Relaxed structures from a DFT study of interstitial F in amorphous In-Ga-Zn oxide (In:Ga:Zn = 2:2:1)

They can include metastable forms and reference structures, such as a clean host or a free molecule. Learned potentials proposed many of the starting structures, and made any amorphous part.

A periodic cell (FGa28In28O98Zn14, charge -1), relaxed in r2SCAN:
169
Lattice="12.9777 0 0 0 12.9777 0 0 0 12.9777" pbc="T T T"
O 5.239 5.656 0.065
O 1.348 6.573 0.114
O 7.697 7.723 0.091
Ga 9.187 10.71 0.102
Ga 6.18 11.242 0.122
O 6.005 0.066 0.374
Zn 4.912 3.655 0.408
In 3.419 6.62 0.399
Zn 2.163 2.356 0.569
In 12.867 10.238 0.572
O 9.536 3.746 0.682
In 11.015 5.183 0.707
Ga 9.479 7.753 0.75
O 1.936 9.83 0.9
O 3.182 0.796 1.036
O 4.743 10.34 0.998
O 9.109 0.806 1.145
O 7.679 10.998 1.15
O 12.798 12.322 1.159
O 9.786 9.468 1.376
In 6.477 6.666 1.478
O 12.207 8.439 1.508
Ga 0.48 7.112 1.716
O 12.615 5.501 2.037
O 9.894 6.446 1.987
O 4.609 7.587 1.979
In 7.313 0.117 2.147
F 3.006 5.484 2.156
O 1.659 3.107 2.286
O 4.708 3.296 2.298
In 9.607 2.476 2.374
O 7.149 4.904 2.37
O 11.69 2.715 2.569
Ga 4.908 9.34 2.562
Zn 3.73 0.041 2.658
Ga 0.112 3.921 2.809
Ga 2.018 9.864 2.824
O 1.663 7.819 2.893
Zn 8.219 9.783 2.874
O 7.58 2.07 3.019
O 7.548 7.569 3.019
O 0.248 10.392 2.993
Ga 12.744 12.208 3.047
Ga 6.346 3.448 3.084
Ga 3.174 3.27 3.334
In 11.35 9.329 3.332
O 5.563 12.918 3.319
O 2.566 11.659 3.449
In 8.718 5.798 3.544
O 6.303 9.753 3.606
O 11.078 11.57 3.552
O 8.185 11.832 3.723
O 3.537 9.294 3.8
In 3.254 6.79 3.858
O 9.386 3.889 4.146
O 0.202 0.593 4.17
O 3.407 1.595 4.18
O 9.523 9.178 4.224
O 9.931 1.196 4.409
O 0.018 3.977 4.644
Ga 9.746 12.323 4.57
In 11.808 2.082 4.663
O 2.975 4.529 4.655
Zn 6.559 11.393 4.756
O 6.112 3.315 4.935
O 5.054 6.653 4.965
In 6.763 7.952 4.994
O 12.222 8.135 4.96
Zn 1.825 0.974 5.114
In 5.275 1.118 5.11
In 8.306 2.42 5.256
In 3.409 10.991 5.296
O 8.143 6.382 5.459
O 2.352 7.153 5.716
Ga 0.908 8.23 5.83
O 7.235 0.787 5.871
Zn 5.292 4.887 5.856
O 5.144 12.045 5.902
Zn 9.201 9.889 5.984
O 7.246 9.728 6.091
O 1.455 9.968 6.065
Ga 12.333 4.537 6.293
O 9.768 11.705 6.32
Ga 2.354 4.014 6.382
O 2.264 12.522 6.393
Ga 11.385 7.508 6.52
O 11.679 2.846 6.605
O 10.927 5.717 6.56
O 1.764 2.253 6.692
Zn 3.98 7.468 6.738
O 4.128 9.549 6.691
In 8.804 5.126 6.92
In 0.531 11.524 7.073
O 12.057 12.882 7.066
O 8.822 3.117 7.192
O 3.914 4.463 7.226
O 0.912 4.931 7.215
O 10.067 8.581 7.158
O 4.861 1.534 7.289
O 5.832 7.621 7.403
O 0.028 7.685 7.432
O 6.538 4.82 7.584
In 6.624 0.36 7.809
In 6.004 9.741 7.78
In 2.993 0.874 7.968
Ga 10.364 12.569 7.951
In 12.607 1.766 8.102
In 2.788 9.751 8.264
O 8.578 0.002 8.536
In 5.251 3.309 8.465
Ga 6.508 6.393 8.543
O 8.405 6.422 8.572
O 2.889 7.601 8.648
In 1.154 6.419 8.718
Ga 9.175 8.158 8.662
O 0.952 10.492 8.876
O 6.305 11.576 8.897
O 3.389 11.929 8.944
O 10.8 1.162 8.99
O 1.168 0.581 9.06
In 9.024 2.252 9.148
O 7.796 9.276 9.132
O 6.811 2.009 9.295
O 10.473 11.193 9.348
O 4.562 9.614 9.454
O 3.22 2.518 9.588
O 12.958 3.046 9.757
In 8.311 11.311 9.899
O 10.208 3.902 10.032
O 10.229 7.482 9.96
O 4.982 4.605 10.109
Zn 4.152 7.83 10.164
Ga 4.809 11.402 10.17
Zn 9.495 5.674 10.298
O 6.062 7.128 10.252
In 1.68 11.901 10.263
Zn 1.493 2.061 10.405
O 2.007 5.271 10.412
O 12.932 6.848 10.486
Ga 3.346 4.024 10.677
O 4.927 0.198 10.87
Ga 11.357 11.099 10.925
Ga 11.596 3.106 10.973
Ga 11.539 7.835 11.159
In 7.196 8.653 11.231
In 6.682 1.166 11.404
O 8.72 2.078 11.369
Zn 6.182 5.422 11.353
O 12.946 11.962 11.424
O 8.055 5.16 11.478
O 8.915 9.835 11.488
O 6.048 10.433 11.478
O 3.227 11.257 11.593
O 8.14 12.566 11.564
Ga 0.675 5.595 11.653
O 11.996 9.526 11.699
O 3.687 8.191 12.018
O 11.298 1.525 12.059
O 1.18 1.43 12.169
O 12.329 4.402 12.185
Ga 9.591 0.644 12.337
Ga 8.243 3.587 12.372
Zn 4.034 0.19 12.537
O 3.19 3.717 12.488
O 10.652 6.924 12.507
O 10.517 11.862 12.46
Ga 12.706 0.432 12.622
O 6.508 2.938 12.597
Ga 3.388 9.848 12.749

A periodic cell (FGa28In28O98Zn14, charge -1), relaxed in HSE06:
169
Lattice="12.9777 0 0 0 12.9777 0 0 0 12.9777" pbc="T T T"
O 5.216 5.671 0.064
O 1.361 6.564 0.126
O 7.691 7.715 0.086
Ga 9.19 10.702 0.095
Ga 6.191 11.248 0.114
O 6.016 0.067 0.375
Zn 4.904 3.662 0.408
In 3.424 6.67 0.421
Zn 2.159 2.338 0.572
In 12.869 10.217 0.588
O 9.54 3.75 0.673
In 11.008 5.19 0.702
Ga 9.466 7.747 0.759
O 1.935 9.85 0.907
O 3.184 0.785 1.038
O 4.746 10.354 0.993
O 9.106 0.821 1.138
O 7.69 11.015 1.136
O 12.778 12.294 1.146
O 9.779 9.461 1.362
In 6.476 6.663 1.47
O 12.222 8.449 1.55
Ga 0.484 7.105 1.726
O 12.611 5.494 2.023
O 9.876 6.428 1.98
O 4.634 7.607 1.967
In 7.32 0.129 2.137
F 3.041 5.505 2.162
O 1.659 3.124 2.288
O 4.709 3.297 2.3
In 9.604 2.485 2.365
O 7.132 4.904 2.36
O 11.68 2.714 2.575
Ga 4.915 9.353 2.556
Zn 3.743 0.052 2.666
Ga 0.104 3.919 2.808
Ga 2.03 9.88 2.829
O 1.69 7.814 2.875
Zn 8.245 9.813 2.87
O 7.586 2.072 3.006
O 7.545 7.548 3.015
O 0.262 10.402 3.017
Ga 12.739 12.212 3.039
Ga 6.348 3.441 3.078
Ga 3.176 3.275 3.335
O 5.585 12.937 3.318
In 11.379 9.337 3.369
In 8.702 5.78 3.529
O 2.589 11.659 3.463
O 6.323 9.752 3.583
O 11.085 11.57 3.557
O 8.193 11.847 3.711
O 3.548 9.303 3.793
In 3.252 6.792 3.874
O 9.364 3.88 4.123
O 0.2 0.6 4.157
O 3.422 1.603 4.18
O 9.543 9.188 4.213
O 9.936 1.197 4.426
O 12.964 3.982 4.636
Ga 9.75 12.324 4.568
In 11.808 2.083 4.655
O 2.965 4.536 4.65
Zn 6.542 11.405 4.71
O 6.123 3.319 4.925
O 5.055 6.671 4.969
In 6.772 7.945 4.963
O 12.231 8.139 4.985
Zn 1.831 0.974 5.108
In 5.277 1.12 5.116
In 8.309 2.422 5.252
In 3.404 10.994 5.308
O 8.134 6.361 5.443
O 2.353 7.175 5.716
O 7.224 0.815 5.884
Zn 5.319 4.896 5.857
Ga 0.909 8.241 5.86
O 5.139 12.047 5.871
Zn 9.193 9.868 5.984
O 7.237 9.682 6.088
O 1.452 9.975 6.082
Ga 12.351 4.52 6.307
O 9.761 11.69 6.308
Ga 2.375 4.015 6.384
O 2.264 12.525 6.397
Ga 11.393 7.492 6.534
O 11.727 2.819 6.604
O 10.941 5.702 6.568
O 1.807 2.257 6.671
Zn 3.975 7.485 6.746
O 4.123 9.567 6.708
In 8.806 5.14 6.916
In 0.553 11.529 7.095
O 12.051 12.838 7.106
O 8.836 3.138 7.177
O 3.941 4.452 7.213
O 0.93 4.937 7.216
O 10.069 8.559 7.164
O 4.866 1.525 7.304
O 5.806 7.618 7.441
O 0.031 7.671 7.447
O 6.549 4.825 7.599
In 6.622 0.356 7.81
In 6.009 9.726 7.779
Ga 10.34 12.535 7.948
In 2.986 0.89 7.964
In 12.562 1.725 8.129
In 2.8 9.756 8.283
In 5.262 3.308 8.457
O 8.557 12.941 8.525
Ga 6.512 6.396 8.555
O 8.409 6.427 8.567
In 1.158 6.418 8.731
O 2.874 7.612 8.666
Ga 9.183 8.16 8.675
O 0.976 10.493 8.882
O 6.295 11.564 8.876
O 1.164 0.578 9.045
O 10.75 1.144 8.967
O 3.383 11.948 8.954
In 9.014 2.26 9.134
O 7.798 9.27 9.138
O 6.825 2.009 9.279
O 10.456 11.179 9.359
O 4.56 9.626 9.459
O 3.201 2.513 9.581
O 12.924 3.009 9.759
In 8.298 11.309 9.902
O 10.196 3.89 10.031
O 10.229 7.477 9.974
O 4.98 4.588 10.101
Zn 4.156 7.847 10.174
Ga 4.812 11.416 10.159
Zn 9.48 5.664 10.287
O 6.066 7.129 10.265
In 1.679 11.908 10.258
Zn 1.476 2.054 10.405
O 1.991 5.249 10.411
O 12.943 6.859 10.5
Ga 3.346 4.012 10.668
O 4.95 0.194 10.876
Ga 11.351 11.096 10.928
Ga 11.581 3.108 10.984
Ga 11.541 7.836 11.168
In 7.19 8.657 11.237
In 6.686 1.174 11.4
O 8.713 2.079 11.363
Zn 6.169 5.415 11.357
O 12.934 11.974 11.388
O 8.047 5.154 11.475
O 8.893 9.84 11.484
O 6.045 10.428 11.48
O 8.13 12.577 11.545
O 3.216 11.277 11.595
Ga 0.679 5.601 11.661
O 11.992 9.53 11.717
O 3.661 8.214 12.024
O 11.288 1.519 12.056
O 1.159 1.422 12.173
O 12.315 4.42 12.174
Ga 9.579 0.644 12.331
Ga 8.242 3.584 12.367
O 10.501 11.865 12.446
Zn 4.043 0.177 12.543
O 3.2 3.664 12.463
O 10.667 6.941 12.529
Ga 12.691 0.416 12.61
O 6.505 2.945 12.581
Ga 3.384 9.874 12.752
